Relaxed structures from a DFT study of gaseous GeMe3Br; name: bromotrimethylgermane

They can include metastable forms and fragments. An ion may have rearranged or come apart. Learned potentials proposed many of the starting structures.

The neutral form of GeMe3Br (1 Br, 3 C, 1 Ge and 9 H atoms, singlet), relaxed in ωB97X-D3(BJ):
14
pbc="F F F"
Ge 0.127 -0.332 -0.085
C 0.214 -0.201 1.848
H -0.404 -0.984 2.31
H 1.251 -0.323 2.191
H -0.155 0.783 2.179
C 1.298 0.936 -0.971
H 0.973 1.966 -0.754
H 1.274 0.78 -2.059
H 2.332 0.809 -0.62
C -1.693 -0.258 -0.756
H -2.303 -1.041 -0.284
H -2.139 0.724 -0.531
H -1.704 -0.412 -1.844
Br 0.929 -2.449 -0.624

The cation of GeMe3Br (1 Br, 3 C, 1 Ge and 9 H atoms, charge +1, doublet), relaxed in ωB97X-D3(BJ):
14
pbc="F F F"
Ge 0.29 -0.476 -0.106
C 0.156 -0.656 1.798
H -0.708 -1.279 2.067
H 1.076 -1.155 2.146
H 0.082 0.332 2.273
C 1.462 0.756 -0.992
H 1.395 1.751 -0.53
H 1.224 0.811 -2.063
H 2.489 0.372 -0.875
C -1.737 0.419 -0.599
H -2.423 -0.307 -0.15
H -1.544 1.347 -0.044
H -1.706 0.468 -1.693
Br -0.059 -2.382 -1.233

The anion of GeMe3Br (1 Br, 3 C, 1 Ge and 9 H atoms, charge -1, doublet), relaxed in ωB97X-D3(BJ):
14
pbc="F F F"
Ge 0.001 0.682 0.608
C 0.861 -0.882 1.417
H 0.833 -1.677 0.652
H 1.907 -0.667 1.686
H 0.321 -1.216 2.316
C 0.993 1.256 -0.981
H 0.526 2.137 -1.447
H 0.96 0.405 -1.685
H 2.04 1.492 -0.737
C -1.854 0.263 0.137
H -2.429 -0.057 1.019
H -2.355 1.129 -0.323
H -1.805 -0.565 -0.592
Br 0 -2.3 -2.07
